Relaxed surfaces of UTaC2 (Pnma)

Miller indices refer to the conventional cell with roughly a = 5.8 Å, b = 3.3 Å, c = 11.1 Å. A slab's termination, or an adsorbate's site, needn't be the most stable one. Unless it was free, the lattice is the bulk crystal's, which may come from another functional.

A (102) slab (24 C, 12 Ta and 12 U atoms), relaxed in r2SCAN:
48
Lattice="3.301 0 0 0 16.0914 0 0 0 26.4028" pbc="T T F"
U 2.476 0.763 7.802
C 0.825 2.538 7.845
U 2.476 4.49 8.009
C 0.825 14.838 8.178
C 2.476 7.015 8.359
Ta 2.476 13.502 8.467
C 2.476 11.327 8.62
Ta 2.476 9.229 8.776
Ta 0.825 6.869 9.617
C 0.825 4.71 9.749
Ta 0.825 2.526 10.039
C 0.825 9.111 10.069
C 2.476 1.091 10.159
U 0.825 11.555 10.391
C 2.476 13.514 10.49
U 0.825 15.349 10.705
U 2.476 4.889 11.726
C 0.825 6.724 11.852
U 2.476 8.663 11.984
C 0.825 3.052 12.238
C 2.476 11.109 12.25
Ta 2.476 1.608 12.383
C 2.476 15.497 12.601
Ta 2.476 13.34 12.707
Ta 0.825 11.022 13.695
C 0.825 8.864 13.802
Ta 0.825 6.662 14.02
C 2.476 5.218 14.165
C 0.825 13.252 14.153
U 0.825 15.699 14.418
C 2.476 1.546 14.55
U 0.825 3.381 14.677
U 2.476 9.012 15.698
C 0.825 10.848 15.913
U 2.476 12.806 16.012
C 0.825 7.179 16.244
C 2.476 15.251 16.334
Ta 2.476 5.744 16.363
C 2.476 3.56 16.653
Ta 2.476 1.401 16.786
Ta 0.825 15.132 17.627
C 0.825 13.034 17.783
Ta 0.825 10.859 17.936
C 0.825 1.255 18.044
C 2.476 9.523 18.225
U 0.825 3.78 18.393
C 2.476 5.732 18.558
U 0.825 7.506 18.601

A (111) slab (32 C, 16 Ta and 16 U atoms), relaxed in r2SCAN:
64
Lattice="6.6458 0 0 1.6397 11.5786 0 0 0 28.3724" pbc="T T F"
C 5.071 10.039 8.076
U 3.256 10.903 8.815
Ta 6.522 11.215 8.96
C 7.825 9.502 9.052
U 5.763 8.278 9.448
Ta 2.411 7.86 9.603
C 3.307 0.574 10.038
C 6.511 0.768 9.977
C 4.01 6.4 10.044
C 7.499 6.463 10.064
C 3.673 9.319 10.523
U 5.753 4.778 10.555
Ta 2.502 5.156 10.758
C 3.698 3.426 10.94
Ta 4.953 1.603 11.2
U 1.693 1.988 11.266
U 1.613 10.263 11.535
Ta 4.965 10.657 11.622
C 6.175 8.847 11.866
C 6.264 2.98 12.236
Ta 7.447 7.171 12.172
U 4.143 7.565 12.3
C 4.966 0.085 12.79
C 2.471 5.732 12.791
C 5.799 5.845 12.8
C 3.306 11.529 12.777
C 2.034 8.615 13.307
U 4.16 4.009 13.352
Ta 0.829 4.41 13.422
C 2.1 2.699 13.705
Ta 3.328 0.888 14.006
U 6.653 1.299 14.084
U 6.639 9.571 14.288
Ta 3.318 9.982 14.366
C 4.546 8.171 14.667
Ta 5.817 6.46 14.949
U 2.486 6.861 15.02
C 4.612 2.255 15.065
C 0.847 5.025 15.571
C 4.175 5.138 15.581
C 1.68 10.785 15.582
C 4.98 10.919 15.595
U 2.503 3.305 16.072
C 7.028 7.89 16.135
Ta 5.845 3.699 16.2
C 0.471 2.023 16.506
Ta 1.681 0.213 16.75
U 5.033 0.607 16.836
U 4.953 8.882 17.106
Ta 1.693 9.267 17.172
C 2.948 7.444 17.432
Ta 4.144 5.714 17.614
C 2.973 1.551 17.849
U 0.893 6.092 17.817
C 5.793 4.408 18.308
C 2.636 4.47 18.327
C 3.339 10.296 18.334
C 6.781 10.102 18.395
Ta 4.235 3.01 18.769
U 0.883 2.592 18.923
C 5.466 1.368 19.319
Ta 1.764 11.234 19.411
U 5.03 11.546 19.557
C 1.575 0.83 20.296

A (112) slab (40 C, 20 Ta and 20 U atoms), relaxed in r2SCAN:
80
Lattice="6.6458 0 0 3.2793 12.5971 0 0 0 28.5773" pbc="T T F"
C 6.732 12.16 8.055
C 1.546 2.546 8.326
U 1.651 0.364 8.884
C 9.485 11.44 8.88
U 7.405 10.164 9.002
Ta 4.901 0.55 9.13
Ta 4.054 9.711 9.073
C 2.515 8.219 9.206
C 5.654 8.165 9.189
C 5.271 5.008 9.285
U 7.386 6.467 9.312
Ta 6.607 3.198 9.394
U 3.278 3.567 9.44
Ta 4.148 6.792 9.598
C 5.314 10.935 10.284
C 3.298 1.251 10.428
C 6.61 1.323 10.467
C 1.212 4.294 10.622
Ta 2.447 8.456 11.415
C 7.813 10.167 11.475
U 3.275 11.616 11.483
U 5.786 8.805 11.627
Ta 6.609 12 11.629
C 4.114 6.908 11.706
C 7.451 7.006 11.735
Ta 4.978 1.908 11.834
C 3.73 3.73 11.946
U 5.788 5.091 11.894
Ta 2.472 5.475 12.029
U 1.656 2.264 12.062
C 3.679 9.6 12.844
C 4.979 0.066 13.04
C 4.953 12.531 13
C 6.232 2.988 13.221
Ta 7.462 7.121 13.95
C 6.188 8.861 14.04
U 8.28 10.318 13.994
C 2.463 5.585 14.236
U 4.137 7.49 14.159
Ta 4.95 10.693 14.194
C 5.822 5.709 14.342
Ta 3.336 0.601 14.384
U 4.149 3.804 14.419
C 2.097 2.433 14.538
U 6.651 0.976 14.584
Ta 7.47 4.173 14.628
C 8.7 8.306 15.357
C 3.307 11.227 15.537
C 6.612 11.36 15.578
C 4.607 1.694 15.734
Ta 5.813 5.819 16.549
U 6.63 9.03 16.516
C 4.556 7.564 16.632
U 2.498 6.203 16.684
Ta 3.308 9.386 16.744
C 7.481 4.288 16.843
C 4.172 4.386 16.872
Ta 4.956 11.891 16.948
U 2.5 2.489 16.951
C 0.473 1.127 17.103
U 8.291 12.275 17.095
Ta 5.839 2.838 17.163
C 7.074 7 17.956
C 4.988 10.043 18.15
C 8.322 9.971 18.111
C 2.972 0.359 18.294
Ta 4.138 4.502 18.98
U 5.008 7.727 19.138
Ta 8.324 8.096 19.184
U 7.546 4.826 19.266
C 3.015 6.286 19.293
C 2.632 3.128 19.39
C 5.771 3.075 19.372
Ta 3.385 10.744 19.448
Ta 4.232 1.583 19.505
U 0.881 1.13 19.575
U 6.634 10.93 19.694
C 8.726 12.452 19.698
C 6.74 8.748 20.252
C 4.833 11.731 20.523

A (110) slab (32 C, 16 Ta and 16 U atoms, net moment 0.3 μB), relaxed in r2SCAN:
64
Lattice="6.6458 0 0 0 11.2185 0 0 0 28.8145" pbc="T T F"
C 3.429 8.622 8.067
U 1.603 9.622 8.564
Ta 4.882 9.958 8.647
C 6.188 8.324 9.125
C 6.53 0.039 9.433
C 3.326 0.011 9.468
U 4.12 7.231 9.816
Ta 0.774 6.847 10.053
U 1.621 1.539 10.345
Ta 5.014 1.087 10.435
C 2.03 8.486 10.609
C 2.342 5.486 10.751
C 5.826 5.718 10.855
C 6.204 2.717 11.036
U 6.631 9.628 11.391
Ta 3.314 10.043 11.353
U 4.188 4.048 11.695
Ta 0.801 4.423 11.747
C 4.524 8.345 12.038
C 4.983 0.054 12.279
C 1.656 11.166 12.273
C 2.107 2.834 12.424
Ta 5.812 6.794 12.737
U 2.492 7.191 12.738
Ta 3.335 1.182 13.217
U 0.004 1.577 13.249
C 0.406 8.475 13.482
C 0.816 5.522 13.652
C 4.168 5.66 13.654
C 4.61 2.767 13.899
U 4.99 9.64 14.212
Ta 1.683 10.063 14.181
U 2.519 4.03 14.602
Ta 5.826 4.454 14.634
C 2.899 8.376 14.916
C 3.341 0.051 15.16
C 0.047 11.131 15.162
C 0.457 2.866 15.332
Ta 4.174 6.792 15.598
U 0.859 7.187 15.566
Ta 1.697 1.184 16.077
U 5.017 1.582 16.077
C 5.403 8.443 16.391
C 5.853 5.557 16.541
C 2.526 5.664 16.535
C 2.985 2.736 16.777
U 3.321 9.657 17.12
Ta 0.062 10.032 17.067
U 0.878 4.018 17.424
Ta 4.195 4.434 17.462
C 1.305 8.326 17.778
C 1.683 0.108 17.96
C 5.167 11.095 18.064
C 5.48 2.876 18.206
Ta 2.496 6.697 18.38
U 5.888 7.148 18.469
Ta 0.089 1.238 18.761
U 3.389 1.622 18.999
C 4.183 5.62 19.346
C 0.98 5.648 19.381
C 1.321 2.715 19.689
Ta 2.627 4.349 20.167
U 5.906 4.012 20.251
C 4.081 3.013 20.747

A (011) slab (32 C, 16 Ta and 16 U atoms), relaxed in r2SCAN:
64
Lattice="5.768 0 0 0 11.6941 0 0 0 27.3967" pbc="T T F"
U 3.286 4.518 7.835
U 5.366 10.365 7.835
C 1.523 0.013 8.29
C 1.361 5.86 8.29
Ta 3.244 1.345 8.625
Ta 5.408 7.192 8.625
C 4.748 2.851 8.882
C 3.904 8.698 8.882
C 1.95 2.975 9.038
C 0.934 8.822 9.038
Ta 0.464 4.424 9.462
Ta 2.42 10.271 9.462
C 4.305 5.65 9.714
C 4.347 11.497 9.714
U 0.469 1.318 10.055
U 2.415 7.165 10.055
U 3.349 3.628 10.955
U 5.302 9.475 10.955
C 1.415 5.07 11.317
C 1.469 10.917 11.317
Ta 3.376 0.439 11.619
Ta 5.275 6.286 11.619
C 4.843 1.942 12.077
C 3.809 7.789 12.077
C 1.941 2.032 12.154
C 0.943 7.879 12.154
Ta 0.477 3.555 12.582
Ta 2.407 9.402 12.582
C 4.348 4.755 12.924
C 4.304 10.602 12.924
U 0.486 0.365 13.321
U 2.398 6.213 13.321
U 3.37 2.686 14.075
U 5.282 8.533 14.075
C 1.42 4.144 14.472
C 1.464 9.991 14.472
Ta 5.29 5.344 14.815
Ta 3.362 11.191 14.815
C 4.825 1.019 15.242
C 3.827 6.866 15.242
C 1.959 1.109 15.32
C 0.925 6.956 15.32
Ta 0.492 2.612 15.777
Ta 2.392 8.459 15.777
C 4.353 3.829 16.08
C 4.299 9.676 16.08
U 2.418 5.271 16.442
U 0.466 11.118 16.442
U 3.353 1.733 17.342
U 5.299 7.58 17.342
C 1.462 3.249 17.683
C 1.422 9.096 17.683
Ta 5.303 4.475 17.935
Ta 3.349 10.322 17.935
C 4.834 0.076 18.358
C 3.818 5.923 18.358
C 1.864 0.201 18.515
C 1.02 6.048 18.515
Ta 0.36 1.706 18.771
Ta 2.524 7.553 18.771
C 4.407 3.039 19.106
C 4.245 8.886 19.106
U 2.482 4.381 19.561
U 0.402 10.228 19.561

A (103) slab (32 C, 16 Ta and 16 U atoms), relaxed in r2SCAN:
64
Lattice="3.301 0 0 0 20.6223 0 0 0 27.3345" pbc="T T F"
Ta 0.825 8.742 7.879
C 2.476 1.203 8.05
C 2.476 7.47 8.134
C 2.476 17.615 8.41
Ta 2.476 19.842 8.406
U 2.476 15.112 8.512
C 0.825 13.233 8.716
U 0.825 5.673 9.03
U 2.476 11.48 8.98
C 2.476 3.861 9.215
U 0.825 2.007 9.28
C 0.825 9.699 9.738
Ta 0.825 17.717 9.671
C 0.825 20.037 9.686
C 0.825 15.657 10.195
Ta 2.476 8.309 10.276
C 2.476 6.203 10.845
Ta 0.825 13.582 10.89
C 2.476 1.832 11.32
C 2.476 12.187 11.283
Ta 2.476 4.106 11.383
U 2.476 20.005 11.591
C 0.825 18.049 11.86
U 0.825 10.492 12.143
U 2.476 16.228 12.094
C 2.476 8.672 12.384
U 0.825 6.746 12.622
Ta 0.825 2.011 12.751
C 0.825 4.287 12.814
C 0.825 14.52 12.943
C 0.825 20.552 13.312
Ta 2.476 13.124 13.36
C 2.476 11.013 14.022
Ta 0.825 18.441 13.974
C 2.476 17.045 14.391
C 2.476 6.655 14.52
Ta 2.476 8.931 14.583
U 2.476 4.197 14.712
C 0.825 2.27 14.95
U 2.476 0.45 15.191
U 0.825 15.337 15.24
C 2.476 13.516 15.474
U 0.825 11.56 15.743
Ta 0.825 6.837 15.951
C 0.825 9.111 16.015
C 0.825 19.378 16.051
Ta 2.476 17.983 16.444
C 0.825 4.74 16.488
Ta 0.825 2.634 17.058
C 2.476 15.907 17.139
C 2.476 1.244 17.596
C 2.476 11.528 17.649
Ta 2.476 13.848 17.663
C 0.825 7.082 18.119
U 2.476 8.935 18.054
U 2.476 5.27 18.304
U 0.825 20.085 18.354
C 2.476 18.331 18.619
U 0.825 16.453 18.822
Ta 0.825 11.722 18.928
C 0.825 13.949 18.924
C 0.825 3.472 19.2
C 0.825 9.739 19.284
Ta 2.476 2.201 19.455

A (010) slab (32 C, 16 Ta and 16 U atoms), relaxed in r2SCAN:
64
Lattice="5.768 0 0 0 11.2185 0 0 0 26.9736" pbc="T T F"
U 0.378 1.457 7.764
U 3.263 4.152 7.764
C 4.239 0.108 7.891
C 1.356 5.501 7.892
Ta 5.412 6.872 7.851
Ta 2.528 9.955 7.851
C 3.859 8.314 7.967
C 0.975 8.513 7.967
C 4.827 2.753 9.192
C 1.943 2.857 9.192
C 4.339 5.675 9.318
U 2.423 7.191 9.297
U 5.307 9.637 9.297
C 1.455 11.152 9.318
Ta 3.37 1.181 9.41
Ta 0.486 4.428 9.41
C 4.324 0.056 11.018
U 0.484 1.57 11.031
U 3.369 4.039 11.031
C 1.44 5.553 11.018
Ta 5.289 6.793 10.997
C 3.818 8.344 11.034
C 0.934 8.483 11.034
Ta 2.405 10.034 10.997
Ta 3.368 1.164 12.657
C 4.831 2.752 12.652
C 1.947 2.857 12.652
Ta 0.485 4.445 12.657
C 4.344 5.676 12.665
U 2.405 7.192 12.663
U 5.289 9.635 12.662
C 1.46 11.151 12.665
C 4.308 0.067 14.309
U 0.479 1.583 14.311
U 3.363 4.026 14.311
C 1.424 5.542 14.309
Ta 5.284 6.774 14.316
C 3.821 8.362 14.322
C 0.937 8.466 14.321
Ta 2.399 10.054 14.316
C 4.834 2.735 15.939
C 1.95 2.874 15.94
U 2.4 7.18 15.943
U 5.283 9.648 15.943
Ta 3.363 1.184 15.977
Ta 0.479 4.425 15.977
C 4.328 5.665 15.955
C 1.444 11.162 15.955
Ta 5.282 6.79 17.563
Ta 2.398 10.037 17.563
C 4.313 0.066 17.655
U 0.461 1.582 17.677
U 3.345 4.027 17.677
C 1.429 5.543 17.655
C 3.825 8.362 17.781
C 0.941 8.466 17.781
C 4.793 2.704 19.007
C 1.909 2.904 19.007
Ta 3.24 1.263 19.122
Ta 0.356 4.346 19.122
C 4.413 5.718 19.082
C 1.528 11.111 19.082
U 2.506 7.066 19.21
U 5.389 9.762 19.21

A (012) slab (32 C, 16 Ta and 16 U atoms), relaxed in r2SCAN:
64
Lattice="5.768 0 0 0 13.017 0 0 0 27.037" pbc="T T F"
U 5.371 0.715 7.843
Ta 5.21 10.44 8.013
C 3.843 11.745 8.524
C 1.538 1.853 8.604
C 0.932 11.842 8.565
C 4.154 8.731 8.682
U 3.369 6.461 9.219
Ta 3.269 3.081 9.263
Ta 2.399 0.167 9.405
U 2.353 9.982 9.393
C 4.332 1.285 9.937
C 4.777 4.494 9.861
C 1.46 7.653 10.008
C 1.973 4.567 10.054
Ta 5.306 8.773 10.498
U 0.489 2.711 10.636
U 5.288 12.055 10.664
Ta 0.505 5.914 10.771
C 1.473 0.352 11.357
C 4.33 6.972 11.367
C 3.808 10.115 11.364
C 0.942 10.211 11.456
Ta 3.382 1.462 11.938
U 3.362 4.721 12.048
U 2.406 8.294 12.206
Ta 2.402 11.593 12.233
C 4.85 2.81 12.757
C 1.941 2.873 12.843
C 1.405 6.017 12.762
C 4.311 12.667 12.836
Ta 5.282 7.099 13.382
U 5.281 10.372 13.456
U 0.487 0.971 13.58
Ta 0.486 4.245 13.655
C 3.827 8.47 14.194
C 1.457 11.693 14.2
C 4.363 5.326 14.275
C 0.918 8.533 14.28
U 3.361 3.049 14.831
Ta 3.366 12.767 14.803
U 2.406 6.622 14.989
Ta 2.386 9.881 15.098
C 4.825 1.133 15.581
C 1.96 1.229 15.673
C 1.437 4.371 15.67
C 4.295 10.991 15.68
Ta 5.262 5.429 16.265
U 5.278 8.633 16.401
U 0.48 12.305 16.373
Ta 0.462 2.57 16.538
C 4.308 3.69 17.029
C 3.795 6.777 16.983
C 1.435 10.058 17.1
C 0.991 6.85 17.175
U 3.415 1.362 17.644
Ta 3.368 11.176 17.631
U 2.399 4.883 17.818
Ta 2.499 8.262 17.774
C 1.614 2.612 18.354
C 4.229 9.49 18.432
C 4.836 12.519 18.471
C 1.925 12.615 18.513
Ta 0.558 0.903 19.023
U 0.397 10.628 19.193

A (212) slab (48 C, 24 Ta and 24 U atoms), relaxed in r2SCAN:
96
Lattice="8.7668 0 0 -3.7949 12.0301 0 0 0 28.6106" pbc="T T F"
C 6.382 1.208 8.043
U 4.732 2.666 8.689
Ta 6.081 5.812 8.756
C -0.928 6.741 8.931
U 0.756 8.535 9.028
C 6.823 3.973 9.093
C 2.883 9.591 9.159
Ta 2.125 11.654 9.158
C 2.411 3.718 9.283
Ta 7.646 1.982 9.513
U 0.425 4.921 9.502
C -1.421 9.691 9.631
C 4.124 0.539 9.778
C 2.125 6.684 9.84
U 5.36 10.782 9.818
Ta 3.873 7.875 9.894
C 5.296 6.187 10.62
C 7.158 0.234 10.742
U 2.212 1.954 10.691
Ta 3.412 5.017 10.662
C 0.007 3.029 11.042
U -1.605 7.821 10.989
Ta -0.34 10.9 10.97
C 4.392 3.133 11.149
C 0.587 8.921 11.403
C 4.956 9.043 11.366
Ta 5.327 1.189 11.586
U 6.556 4.207 11.573
C -2.207 11.755 11.719
C -0.312 5.857 11.801
Ta 1.523 7.046 11.884
U 2.771 10.074 11.914
U -0.285 1.139 12.649
Ta 0.941 4.198 12.711
C 2.793 5.367 12.74
C 0.901 11.502 12.809
U 4.678 7.039 13.018
Ta -2.851 10.101 13.039
C 1.913 2.331 13.132
C 6.3 2.232 13.156
C -1.909 8.144 13.412
Ta 2.835 0.362 13.534
C 2.483 8.221 13.491
U 4.072 3.434 13.564
C 5.961 5.093 13.846
C 4.069 10.988 13.789
Ta -0.947 6.259 13.87
U 0.291 9.316 13.898
U 5.99 0.361 14.714
Ta 7.227 3.418 14.742
C 0.32 4.585 14.766
C -1.584 10.719 14.822
U 2.209 6.244 15.047
C 3.798 1.456 15.121
Ta 3.446 9.315 15.078
C 8.19 1.533 15.2
C 4.368 7.346 15.48
C -0.02 7.446 15.456
U 1.602 2.639 15.594
Ta -3.43 11.607 15.573
C 1.585 10.205 15.803
C 3.487 4.31 15.872
Ta 5.339 5.479 15.901
U -2.202 8.538 15.963
Ta 4.758 2.631 16.728
U -0.285 11.634 16.698
C 6.592 3.82 16.81
C 4.693 9.952 16.893
U -0.276 5.47 17.039
Ta 0.954 8.488 17.026
C 1.325 0.634 17.246
C 5.693 0.756 17.209
C 1.889 6.545 17.463
U 7.886 1.856 17.622
C 6.273 6.648 17.57
Ta 2.826 10.808 17.642
Ta 2.869 4.659 17.95
U 4.069 7.723 17.922
C -0.878 9.444 17.869
C 0.984 3.491 17.992
Ta 2.407 1.802 18.717
C 4.156 2.993 18.772
C 2.156 9.139 18.834
U -2.874 10.925 18.794
C 3.908 12.017 18.98
U 5.855 4.756 19.109
Ta -1.365 7.695 19.099
C 3.871 5.959 19.327
C 3.397 0.086 19.453
C -0.544 5.704 19.52
Ta 0.36 10.055 19.453
U 5.525 1.143 19.584
C 7.208 2.937 19.682
Ta 0.199 3.866 19.856
U 1.547 7.012 19.921
C -0.103 8.472 20.569

A (101) slab (32 C, 16 Ta and 16 U atoms), relaxed in r2SCAN:
64
Lattice="6.6021 0 0 0 12.6144 0 0 0 26.2681" pbc="T T F"
U 4.189 5.564 7.944
U 2.488 2.076 8.462
C 2.719 7.171 8.511
C 5.577 7.223 8.522
U 0.834 8.757 9.171
U 4.114 8.813 9.242
C 2.47 10.783 9.339
C 5.771 10.833 9.293
C 2.545 4.222 9.367
C 5.695 4.377 9.418
Ta 0.836 12.063 9.723
Ta 4.104 12.065 9.731
C 0.897 1.586 9.98
C 4.026 1.574 10.04
Ta 0.767 3.728 10.544
Ta 2.492 6.202 10.454
Ta 5.768 6.268 10.477
Ta 4.176 3.677 10.652
C 2.481 8.318 11.061
C 5.768 8.353 11.055
Ta 2.471 10.422 11.606
Ta 5.776 10.441 11.577
C 0.82 5.67 11.746
C 4.122 5.682 11.817
C 0.831 11.873 11.845
U 5.786 1.201 11.935
C 4.116 11.87 11.866
U 2.474 1.184 12.004
C 0.821 2.881 12.624
C 4.132 2.861 12.679
U 0.838 7.921 12.837
U 4.118 7.923 12.859
U 2.463 4.694 13.431
U 5.785 4.691 13.409
C 2.479 9.733 13.644
C 5.771 9.753 13.589
U 0.827 11.43 14.264
U 4.117 11.413 14.333
C 2.469 0.741 14.423
C 5.786 0.744 14.402
C 2.481 6.944 14.522
C 5.781 6.932 14.451
Ta 0.829 2.192 14.662
Ta 4.127 2.173 14.691
C 0.82 4.296 15.207
C 4.135 4.261 15.213
Ta 5.727 8.937 15.616
Ta 2.534 8.886 15.724
Ta 4.135 6.346 15.791
Ta 0.809 6.412 15.814
C 5.877 11.04 16.228
C 2.404 11.028 16.288
Ta 5.799 0.549 16.538
Ta 2.464 0.551 16.545
C 4.208 8.238 16.85
C 0.831 1.831 16.929
C 0.756 8.393 16.901
C 4.132 1.781 16.975
U 5.789 3.801 17.026
U 2.467 3.857 17.097
C 4.326 5.392 17.746
C 0.582 5.443 17.757
U 0.812 10.538 17.806
U 5.714 7.051 18.324
